Relaxed structures from a DFT study of interstitial H near the interface of orthorhombic Hf0.5Zr0.5O2(100) on amorphous SiO2

They can include metastable forms and reference structures, such as a clean host or a free molecule. Learned potentials proposed many of the starting structures, and made any amorphous part.

A periodic cell (HHf25O174Si37Zr25, charge -1), relaxed in r2SCAN:
262
Lattice="11.3069 0 0 0.0483 11.343 0 0 0 25.8547" pbc="T T T"
O 9.701 8.026 0.026
O 6.693 1.072 0.129
O 2.547 11.102 0.088
O 2.846 5.962 0.154
O 4.81 7.597 0.171
O 9.273 1.856 0.27
O 0.299 6.744 0.341
O 7.178 8.79 0.326
O 4.86 4.12 0.448
Zr 2.473 1.858 0.848
Zr 9.111 4.112 0.926
Hf 1.069 4.961 0.964
Hf 3.27 9.346 1.135
Zr 0.129 8.631 1.168
Zr 4.64 5.872 1.293
Zr 6.812 10.708 1.264
Hf 10.467 0.599 1.416
Hf 5.913 2.778 1.375
Hf 8.287 7.403 1.422
H 1.51 9.905 1.409
O 8.765 10.717 1.73
O 4.264 1.557 1.773
O 10.91 3.608 1.786
O 6.599 6.183 1.859
O 1.922 7.936 1.899
O 0.965 1.057 2.434
O 7.719 3.318 2.427
O 2.065 3.385 2.418
O 8.919 5.596 2.573
O 10.026 7.891 2.57
O 5.48 10.111 2.568
O 6.506 1.067 2.737
O 3.294 5.561 2.721
O 4.211 7.96 2.701
O 10.99 10.243 2.697
O 0.711 5.876 2.997
O 3.049 10.654 2.973
O 9.801 1.592 3.113
O 5.329 3.947 3.064
O 7.56 8.543 3.054
Zr 4.66 0.489 3.622
Zr 0.292 2.844 3.583
Zr 7.079 5.101 3.642
Zr 2.498 7.267 3.691
Zr 9.277 9.653 3.721
Hf 1.264 10.868 3.933
Hf 7.981 1.804 4.014
Hf 3.455 4.025 4.024
Hf 10.341 6.258 3.999
Hf 5.686 8.571 3.992
O 3.491 1.931 4.456
O 10.309 4.174 4.517
O 5.833 6.486 4.498
O 1.257 8.772 4.458
O 8.094 11.077 4.524
O 0.521 1.262 5.014
O 7.319 3.539 5.078
O 9.601 8.072 5.083
O 5.057 10.323 5.088
O 1.693 3.521 5.24
O 2.793 5.75 5.173
O 8.494 5.812 5.225
O 6.185 1.275 5.33
O 3.972 8.044 5.302
O 10.74 10.364 5.27
O 4.7 4.205 5.745
O 0.222 6.495 5.72
O 6.984 8.799 5.723
O 2.468 11.037 5.701
O 9.166 1.98 5.784
Zr 0.103 8.614 6.249
Zr 2.325 1.762 6.274
Zr 9.126 4.061 6.294
Zr 4.61 6.305 6.304
Zr 6.874 10.875 6.295
Hf 10.393 0.608 6.598
Hf 8.165 7.407 6.595
Hf 3.673 9.664 6.625
Hf 5.889 2.853 6.67
Hf 1.391 5.102 6.668
O 6.465 6.208 7.126
O 1.95 8.523 7.129
O 4.16 1.703 7.191
O 10.972 3.948 7.172
O 8.705 10.811 7.18
O 0.841 1.112 7.603
O 7.649 3.419 7.747
O 3.173 5.631 7.732
O 9.927 7.942 7.659
O 5.432 10.218 7.696
O 11.065 10.2 7.83
O 8.813 5.676 7.856
O 4.302 7.966 7.89
O 6.558 1.141 7.994
O 2.018 3.368 7.953
O 9.787 1.733 8.446
O 5.263 3.934 8.442
O 0.776 6.238 8.361
O 7.546 8.539 8.359
O 3.08 10.803 8.382
Zr 6.968 5.213 8.923
Zr 2.523 7.423 8.887
Zr 9.244 9.731 8.89
Zr 4.768 0.63 8.974
Zr 0.192 2.878 8.956
Hf 1.232 10.824 9.146
Hf 10.234 6.423 9.189
Hf 5.725 8.703 9.302
Hf 7.956 1.926 9.363
Hf 3.441 4.041 9.352
O 5.713 6.601 9.699
O 1.229 8.764 9.661
O 10.323 4.354 9.834
O 3.55 1.963 10
O 8.307 11.273 9.991
O 0.652 1.208 10.123
O 2.744 5.825 10.283
O 9.628 8.158 10.256
O 5.165 10.459 10.289
O 7.317 3.705 10.442
O 8.43 5.984 10.419
O 10.736 10.384 10.374
O 1.617 3.546 10.642
O 3.909 8.205 10.566
O 6.207 1.456 10.651
O 11.334 6.554 11.034
O 7.038 8.955 10.969
O 4.673 4.297 11.071
O 2.284 10.838 11.137
O 9.182 2.213 11.167
Zr 2.201 1.556 11.522
Zr 9.063 4.29 11.512
Zr 4.478 6.408 11.463
Zr 0.163 8.675 11.461
Hf 10.015 0.42 11.676
Zr 6.766 10.967 11.703
Hf 8.264 7.57 11.849
Hf 1.258 5.273 11.863
Hf 5.926 3.054 12.122
O 6.411 6.396 12.174
O 1.856 8.243 12.316
Hf 3.388 9.518 12.315
O 10.886 4.007 12.528
O 0.289 1.492 12.629
O 8.495 11.12 12.618
O 3.026 5.826 12.859
O 9.911 8.204 12.905
O 3.497 1.01 12.985
O 8.8 5.824 13.021
O 11.005 10.35 12.961
O 5.19 10.402 13.127
O 6.113 1.283 13.166
O 4.638 7.767 13.2
O 1.915 3.298 13.276
O 7.463 3.825 13.257
Si 0.303 2.886 13.42
O 4.559 3.441 13.604
Si 6.129 7.266 13.585
O 7.318 8.309 13.554
Si 4.815 0.523 13.807
O 0.809 5.875 13.789
Si 10.353 9.307 14.032
Si 7.819 5.174 14.164
O 2.724 9.885 14.185
Si 2.285 6.146 14.34
Si 3.179 3.535 14.393
O 6.495 6.047 14.635
O 0.316 8.743 14.845
O 11.068 2.715 14.884
O 9.219 9.638 15.142
O 2.897 4.907 15.195
O 2.546 7.464 15.215
Si 1.891 8.954 15.189
O 4.775 0.7 15.436
O 2.862 2.372 15.484
O 8.684 5 15.517
O 0.362 0.306 15.98
Si 11.076 1.786 16.202
Si 4.103 1.863 16.381
O 9.494 7.379 16.465
O 9.515 1.604 16.586
O 5.05 3.191 16.557
Si 9.212 8.975 16.636
Si 9.398 5.792 16.747
O 1.801 9.573 16.709
O 10.797 5.03 17.048
Si 0.554 10.508 17.151
O 0.548 2.648 17.329
O 7.497 3.106 17.312
O 7.788 9.201 17.433
O 10.46 9.694 17.407
Si 8.694 2.189 17.844
Si 6.042 3.609 17.767
O 3.66 1.438 17.886
Si 11.077 3.832 18.119
O 6.106 5.179 18.187
O 8.642 5.593 18.15
O 0.805 0.007 18.5
O 8.063 0.952 18.651
O 9.729 3.107 18.702
Si 7.07 8.962 18.9
Si 7.342 5.848 19.042
O 5.575 2.755 19.057
O 5.454 9.101 19.186
O 0.646 4.381 19.329
O 7.312 7.427 19.29
Si 4.239 1.893 19.351
O 1.195 6.987 19.689
O 7.782 10 19.918
Si 8.423 0.114 19.981
Si 0.303 11.035 19.988
O 4.662 0.57 20.146
O 10.049 11.315 20.101
O 0.554 9.471 20.181
O 3.287 2.739 20.372
Si 1.125 5.506 20.353
O 3.072 8.746 20.416
O 7.479 5.15 20.486
Si 1.528 8.287 20.612
Si 4.679 8.831 20.614
O 2.621 5.199 20.847
O 0.979 0.612 21.08
O 5.069 4.465 21.128
O 7.923 0.969 21.231
Si 3.558 4.015 21.377
O 5.201 7.494 21.363
Si 4.649 0.199 21.728
Si 6.539 4.695 21.723
O 0.162 5.547 21.656
O 5.052 9.978 21.7
O 1.074 7.944 22.131
O 7.144 3.315 22.283
O 3.216 0.425 22.37
Si 7.189 1.717 22.428
Si 1.657 0.755 22.53
O 5.703 1.1 22.552
Si 0.426 6.625 22.849
O 6.401 5.812 22.891
Si 5.395 7.095 22.932
O 3.375 3.823 22.976
O 1.439 2.24 23.123
O 3.968 6.81 23.617
O 1.092 11.036 23.59
O 10.368 6.788 23.687
O 8.063 1.434 23.761
O 6.097 8.281 23.803
O 1.564 6.178 23.882
Si 2.551 2.973 24.095
Si 2.743 6.957 24.711
O 3.445 1.913 24.893
O 2.423 8.47 25.226
Si 1.09 11.179 25.195
Si 7.899 1.906 25.276
Si 10.171 6.465 25.287
Si 5.782 8.67 25.337
O 1.853 3.613 25.456
O 10.656 4.789 25.51
O 7.424 3.413 25.637
O 0.571 1.297 25.77
O 8.629 5.92 25.819
O 5.117 10.08 25.768
O 11.149 10.333 25.827

A periodic cell (HHf25O174Si37Zr25, net moment 1 μB), relaxed in r2SCAN:
262
Lattice="11.3069 0 0 0.0483 11.343 0 0 0 25.8547" pbc="T T T"
O 9.743 7.987 0.023
O 2.931 5.995 0.1
O 11.233 10.234 0.072
O 6.75 1.073 0.173
O 5 7.642 0.205
O 7.314 8.854 0.211
O 9.337 1.877 0.266
O 0.413 6.788 0.311
O 4.911 4.116 0.363
O 2.486 10.9 0.376
Zr 9.184 4.12 0.886
Zr 2.415 1.838 0.974
Hf 1.181 5.006 1.015
Hf 3.59 9.266 1.014
Zr 11.328 8.576 1.244
Hf 5.924 2.786 1.347
Zr 4.667 5.824 1.275
Zr 6.846 10.685 1.276
Hf 10.479 0.598 1.437
Hf 8.246 7.401 1.364
O 8.808 10.757 1.736
O 4.26 1.638 1.787
O 10.959 3.685 1.819
O 6.645 6.171 1.814
O 1.924 8.446 1.885
O 7.716 3.309 2.41
O 5.293 10.123 2.388
O 0.935 1.08 2.47
O 2.033 3.389 2.477
O 3.089 5.578 2.55
O 8.965 5.591 2.525
O 9.884 7.936 2.572
O 6.483 1.037 2.748
O 4.243 7.872 2.651
O 11.041 10.227 2.703
O 0.676 6.173 2.938
O 7.462 8.736 2.906
O 5.29 4.136 2.967
O 9.788 1.612 3.108
O 3.012 10.764 3.072
Zr 4.582 0.564 3.631
Zr 0.256 2.849 3.629
Zr 7.2 5.043 3.559
Zr 2.479 7.332 3.643
Zr 9.267 9.708 3.725
Hf 5.658 8.711 3.941
Hf 7.956 1.795 4.026
Hf 3.403 4.142 4.034
Hf 10.307 6.32 4.029
Hf 1.255 10.878 4.005
H 5.021 6.227 4.093
O 5.934 6.57 4.388
O 3.516 2.036 4.483
O 10.308 4.242 4.506
O 1.236 8.777 4.503
O 8.071 11.099 4.528
O 0.496 1.277 5.044
O 7.283 3.554 5.039
O 5.049 10.381 5.04
O 9.54 8.11 5.058
O 1.65 3.547 5.247
O 2.574 5.823 5.162
O 8.444 5.841 5.18
O 3.965 8.086 5.24
O 6.18 1.305 5.348
O 10.7 10.385 5.284
O 6.945 8.822 5.647
O 4.649 4.255 5.737
O 2.459 11.089 5.741
O 9.155 2.018 5.766
O 0.083 6.515 5.774
Zr 2.292 1.815 6.3
Zr 9.083 4.094 6.296
Zr 4.492 6.299 6.308
Zr 0.051 8.63 6.286
Zr 6.838 10.905 6.312
Hf 10.357 0.638 6.626
Hf 8.093 7.436 6.59
Hf 3.633 9.674 6.622
Hf 5.836 2.882 6.669
Hf 1.304 5.13 6.69
O 6.402 6.247 7.082
O 1.908 8.552 7.126
O 4.122 1.748 7.201
O 10.909 3.954 7.175
O 8.666 10.844 7.175
O 0.809 1.137 7.622
O 7.6 3.443 7.718
O 3.097 5.653 7.734
O 9.856 7.975 7.656
O 5.383 10.241 7.664
O 8.757 5.702 7.829
O 11.021 10.225 7.84
O 4.236 8.001 7.887
O 6.508 1.168 7.992
O 1.961 3.396 7.96
O 7.482 8.58 8.317
O 9.742 1.748 8.441
O 5.21 3.971 8.428
O 0.715 6.282 8.367
O 3.044 10.819 8.388
Zr 6.908 5.241 8.905
Zr 2.477 7.448 8.905
Zr 9.194 9.756 8.898
Zr 4.72 0.653 8.982
Zr 0.148 2.891 8.978
Hf 10.174 6.446 9.19
Hf 1.198 10.847 9.16
Hf 5.673 8.718 9.297
Hf 7.908 1.945 9.365
Hf 3.393 4.058 9.37
O 5.664 6.623 9.686
O 1.183 8.791 9.657
O 10.275 4.376 9.823
O 3.5 1.982 10.001
O 8.247 11.292 9.975
O 0.602 1.227 10.139
O 9.58 8.179 10.247
O 2.698 5.844 10.285
O 5.131 10.476 10.271
O 7.274 3.725 10.419
O 8.378 6.004 10.402
O 10.686 10.404 10.376
O 6.161 1.476 10.649
O 3.869 8.222 10.567
O 1.574 3.565 10.65
O 7.001 8.967 10.945
O 11.28 6.569 11.032
O 4.634 4.313 11.067
O 2.24 10.855 11.141
O 9.142 2.228 11.156
Zr 2.159 1.573 11.542
Zr 9.017 4.306 11.502
Zr 4.433 6.422 11.473
Zr 0.119 8.691 11.461
Hf 9.987 0.439 11.685
Zr 6.729 10.98 11.696
Hf 8.222 7.587 11.847
Hf 1.207 5.296 11.874
Hf 5.886 3.067 12.13
O 6.369 6.408 12.168
O 1.814 8.245 12.302
Hf 3.343 9.527 12.322
O 10.844 4.018 12.527
O 0.25 1.507 12.639
O 8.458 11.129 12.604
O 2.986 5.831 12.862
O 9.875 8.217 12.899
O 3.461 1.011 12.986
O 8.765 5.839 13.002
O 10.975 10.36 12.959
O 5.155 10.407 13.108
O 6.075 1.29 13.162
O 7.435 3.838 13.245
O 4.6 7.771 13.206
O 1.876 3.3 13.29
Si 0.26 2.903 13.431
O 7.277 8.326 13.539
O 4.518 3.446 13.599
Si 6.095 7.274 13.585
Si 4.782 0.521 13.805
O 0.773 5.877 13.802
Si 10.329 9.313 14.032
Si 7.803 5.184 14.159
O 2.692 9.885 14.185
Si 3.145 3.529 14.407
Si 2.253 6.143 14.351
O 6.483 6.058 14.632
O 0.295 8.745 14.835
O 11.019 2.719 14.89
O 9.197 9.638 15.14
O 2.865 4.903 15.203
O 2.521 7.464 15.218
Si 1.865 8.952 15.196
O 4.742 0.676 15.432
O 2.844 2.362 15.495
O 8.695 4.999 15.49
O 0.36 0.308 15.974
Si 11.061 1.781 16.205
Si 4.085 1.838 16.387
O 9.524 7.374 16.445
O 5.049 3.153 16.547
O 9.511 1.582 16.614
Si 9.217 8.964 16.63
Si 9.414 5.786 16.724
O 1.784 9.572 16.712
O 10.81 5.028 17.054
Si 0.547 10.518 17.154
O 0.55 2.643 17.317
O 7.493 3.076 17.337
O 7.791 9.159 17.422
O 10.451 9.706 17.401
Si 6.03 3.584 17.759
O 3.658 1.409 17.898
Si 8.701 2.177 17.875
Si 11.091 3.825 18.12
O 6.086 5.164 18.142
O 8.63 5.582 18.106
O 0.803 0.024 18.504
O 8.091 0.94 18.7
O 9.741 3.111 18.71
Si 7.089 8.92 18.892
Si 7.33 5.812 18.998
O 5.551 2.757 19.063
O 5.479 9.089 19.173
O 0.686 4.34 19.329
O 7.307 7.383 19.294
Si 4.245 1.856 19.363
O 1.319 6.911 19.674
O 7.821 9.942 19.908
Si 8.459 0.053 19.995
O 0.584 9.383 20.037
Si 0.33 10.961 19.981
O 10.082 11.249 20.129
O 4.708 0.538 20.151
O 3.291 2.662 20.417
O 7.469 5.043 20.405
Si 1.183 5.448 20.362
O 3.112 8.748 20.41
Si 1.577 8.25 20.554
Si 4.718 8.811 20.601
O 2.641 5.103 20.937
O 1.012 0.433 21.151
O 5.086 4.357 21.236
O 7.967 0.859 21.279
O 5.236 7.452 21.32
Si 3.571 3.909 21.454
O 0.186 5.553 21.639
Si 4.697 0.166 21.733
Si 6.601 4.606 21.692
O 5.097 9.943 21.704
O 1.09 7.968 22.079
O 7.245 3.25 22.264
O 3.273 0.404 22.395
Si 7.241 1.655 22.442
Si 1.702 0.644 22.583
O 5.742 1.072 22.569
O 6.548 5.776 22.815
Si 0.478 6.644 22.809
Si 5.512 7.024 22.861
O 3.37 3.676 23.052
O 1.403 2.122 23.178
O 4.132 6.676 23.608
O 10.442 6.8 23.683
O 6.214 8.223 23.718
O 1.238 10.903 23.687
O 8.099 1.381 23.791
O 1.652 6.212 23.813
Si 2.515 2.847 24.159
Si 2.869 6.934 24.616
O 3.318 1.726 24.984
O 2.718 8.464 25.126
Si 5.926 8.676 25.224
Si 7.947 1.899 25.287
Si 10.252 6.453 25.269
Si 1.167 11.073 25.278
O 1.892 3.58 25.528
O 10.745 4.814 25.522
O 7.468 3.407 25.629
O 5.248 10.098 25.615
O 0.611 1.199 25.791
O 8.685 5.91 25.778

A periodic cell (HHf25O174Si37Zr25, charge +1), relaxed in r2SCAN:
262
Lattice="11.3069 0 0 0.0483 11.343 0 0 0 25.8547" pbc="T T T"
O 9.665 8.022 0
O 11.181 10.309 0.026
O 6.745 1.05 0.143
O 2.839 6.02 0.231
O 4.933 7.651 0.247
O 7.247 8.839 0.246
O 9.31 1.882 0.263
O 0.283 6.772 0.345
O 4.844 4.044 0.378
O 2.436 10.943 0.384
Zr 2.442 1.881 0.929
Zr 9.126 4.118 0.877
Hf 1.045 4.949 0.877
Hf 3.539 9.333 1.083
Zr 4.68 5.792 1.194
Zr 11.294 8.638 1.167
Zr 6.861 10.694 1.264
Hf 10.486 0.638 1.436
Hf 5.931 2.746 1.365
Hf 8.234 7.41 1.395
O 8.818 10.744 1.74
O 4.262 1.581 1.761
O 10.92 3.673 1.791
O 6.606 6.156 1.845
O 1.845 8.447 1.891
O 7.757 3.314 2.414
O 2.071 3.516 2.401
O 5.357 10.15 2.433
O 0.968 1.142 2.463
O 8.952 5.607 2.525
O 9.931 7.937 2.555
O 6.509 1.053 2.733
O 4.148 8.048 2.713
O 11.064 10.258 2.68
O 3.521 5.685 2.82
O 5.36 3.934 3.024
O 0.777 6.101 2.951
O 7.484 8.671 2.958
O 3.025 10.749 3.032
O 9.809 1.617 3.12
Zr 4.615 0.555 3.618
Zr 0.285 2.885 3.611
Zr 7.186 5.016 3.576
Zr 2.415 7.366 3.637
Zr 9.294 9.71 3.722
H 4.987 6.285 3.762
Hf 7.977 1.793 4.033
Hf 10.341 6.314 4
Hf 5.65 8.718 3.967
Hf 1.273 10.919 3.989
Hf 3.446 4.076 4.057
O 5.736 6.481 4.368
O 3.48 1.997 4.455
O 10.317 4.253 4.491
O 1.265 8.823 4.516
O 8.077 11.088 4.52
O 0.512 1.315 5.036
O 7.317 3.552 5.054
O 9.583 8.107 5.054
O 5.05 10.388 5.05
O 1.681 3.578 5.224
O 2.743 5.84 5.17
O 8.442 5.857 5.158
O 6.19 1.307 5.336
O 3.998 8.086 5.298
O 10.719 10.405 5.269
O 4.68 4.264 5.731
O 0.172 6.53 5.715
O 6.944 8.798 5.657
O 2.462 11.095 5.735
O 9.169 2.022 5.769
Zr 2.3 1.819 6.31
Zr 9.104 4.1 6.301
Zr 0.074 8.655 6.289
Zr 6.851 10.908 6.318
Zr 4.522 6.36 6.392
Hf 10.372 0.648 6.627
Hf 8.134 7.445 6.592
Hf 3.638 9.692 6.635
Hf 5.858 2.886 6.675
Hf 1.351 5.15 6.677
O 6.427 6.245 7.055
O 1.928 8.551 7.134
O 4.14 1.744 7.186
O 10.944 3.976 7.153
O 8.684 10.838 7.165
O 0.829 1.143 7.618
O 9.896 7.971 7.649
O 7.624 3.448 7.718
O 3.131 5.663 7.742
O 5.402 10.237 7.67
O 8.778 5.71 7.821
O 11.039 10.235 7.837
O 1.989 3.407 7.943
O 4.261 7.991 7.899
O 6.529 1.169 7.982
O 7.51 8.572 8.315
O 9.764 1.76 8.431
O 5.232 3.974 8.422
O 0.742 6.276 8.352
O 3.059 10.823 8.391
Zr 6.941 5.235 8.918
Zr 2.486 7.458 8.93
Zr 9.213 9.758 8.906
Zr 4.745 0.655 8.987
Zr 0.173 2.902 8.972
Hf 10.202 6.445 9.195
Hf 1.213 10.852 9.171
Hf 5.703 8.721 9.31
Hf 7.932 1.944 9.368
Hf 3.416 4.051 9.382
O 5.69 6.618 9.673
O 1.188 8.794 9.656
O 10.295 4.375 9.817
O 3.517 1.982 9.995
O 8.262 11.29 9.962
O 0.616 1.237 10.135
O 9.602 8.179 10.244
O 2.716 5.843 10.283
O 5.147 10.479 10.273
O 7.296 3.727 10.414
O 8.404 6.001 10.4
O 10.703 10.408 10.381
O 6.179 1.478 10.64
O 1.595 3.566 10.64
O 3.891 8.222 10.56
O 7.025 8.968 10.938
O 11.303 6.568 11.027
O 4.655 4.313 11.063
O 2.247 10.855 11.139
O 9.157 2.225 11.155
Zr 2.175 1.572 11.546
Zr 9.037 4.303 11.511
Zr 4.449 6.423 11.474
Zr 0.133 8.694 11.476
Hf 10.01 0.44 11.698
Zr 6.744 10.982 11.7
Hf 1.226 5.292 11.88
Hf 8.24 7.584 11.852
Hf 5.904 3.066 12.137
O 6.385 6.412 12.161
O 1.837 8.242 12.289
Hf 3.359 9.533 12.333
O 10.862 4.01 12.529
O 0.272 1.503 12.642
O 8.473 11.129 12.6
O 3.007 5.827 12.86
O 9.89 8.212 12.9
O 3.482 0.997 12.975
O 8.78 5.836 13.004
O 10.981 10.354 12.971
O 5.18 10.403 13.111
O 6.094 1.287 13.154
O 7.452 3.838 13.242
O 4.616 7.775 13.198
O 1.896 3.298 13.28
Si 0.28 2.898 13.44
O 7.292 8.328 13.532
O 4.532 3.437 13.593
Si 6.109 7.276 13.583
Si 4.804 0.519 13.805
O 0.795 5.873 13.798
Si 10.337 9.302 14.047
Si 7.816 5.182 14.166
O 2.7 9.881 14.183
Si 3.16 3.521 14.407
Si 2.275 6.137 14.353
O 6.492 6.058 14.625
O 0.311 8.726 14.829
O 11.053 2.711 14.901
O 2.883 4.895 15.201
O 2.546 7.459 15.21
Si 1.879 8.941 15.196
O 9.203 9.617 15.154
O 4.765 0.683 15.426
O 2.849 2.347 15.481
O 8.698 4.995 15.498
O 0.362 0.291 15.989
Si 11.062 1.765 16.215
Si 4.092 1.837 16.383
O 5.028 3.172 16.548
O 9.528 7.357 16.455
O 9.502 1.574 16.587
Si 9.217 8.945 16.649
Si 9.413 5.772 16.744
O 1.797 9.553 16.71
O 10.801 5 17.068
Si 0.557 10.492 17.16
O 0.535 2.615 17.347
O 7.48 3.082 17.293
O 7.793 9.135 17.45
O 10.461 9.681 17.407
Si 8.671 2.163 17.838
Si 6.028 3.59 17.754
O 3.667 1.389 17.883
Si 11.061 3.796 18.139
O 8.629 5.581 18.128
O 6.092 5.161 18.171
O 0.882 11.307 18.52
O 8.035 0.927 18.647
O 9.701 3.082 18.702
Si 7.07 8.908 18.916
O 5.566 2.739 19.048
Si 7.335 5.81 19.03
O 5.451 9.039 19.187
Si 4.257 1.84 19.344
O 7.311 7.38 19.342
O 0.627 4.312 19.37
O 1.234 6.895 19.697
O 7.763 9.968 19.923
Si 8.419 0.073 19.96
Si 0.289 10.94 19.979
O 4.722 0.528 20.139
O 0.501 9.361 20.12
O 10.045 11.264 20.055
O 3.291 2.655 20.378
O 7.478 5.055 20.447
Si 1.138 5.429 20.382
O 3.055 8.737 20.373
Si 1.529 8.231 20.572
Si 4.658 8.781 20.6
O 2.616 5.1 20.913
O 0.957 0.436 21.14
O 7.968 0.923 21.234
O 5.07 4.383 21.174
Si 3.565 3.91 21.401
O 5.12 7.424 21.368
Si 4.683 0.148 21.715
Si 6.563 4.619 21.702
O 0.182 5.514 21.695
O 5.035 9.916 21.7
O 1.125 7.921 22.119
O 7.171 3.256 22.298
O 3.252 0.427 22.355
Si 7.221 1.658 22.423
Si 1.682 0.656 22.545
O 5.746 1.019 22.566
O 6.463 5.767 22.849
Si 0.461 6.624 22.844
Si 5.422 7.01 22.905
O 3.387 3.671 23.003
O 1.387 2.14 23.128
O 4.068 6.654 23.716
O 10.398 6.822 23.676
O 1.231 10.935 23.676
O 8.099 1.388 23.766
O 6.128 8.219 23.751
O 1.584 6.199 23.921
Si 2.51 2.851 24.091
Si 2.797 6.947 24.708
O 3.299 1.734 24.942
O 2.629 8.477 25.2
Si 7.932 1.893 25.261
Si 10.162 6.476 25.251
Si 5.856 8.681 25.255
Si 1.141 11.133 25.257
O 1.873 3.603 25.437
O 10.661 4.799 25.455
O 7.432 3.395 25.631
O 5.185 10.102 25.657
O 0.603 1.26 25.788
O 8.625 5.922 25.789
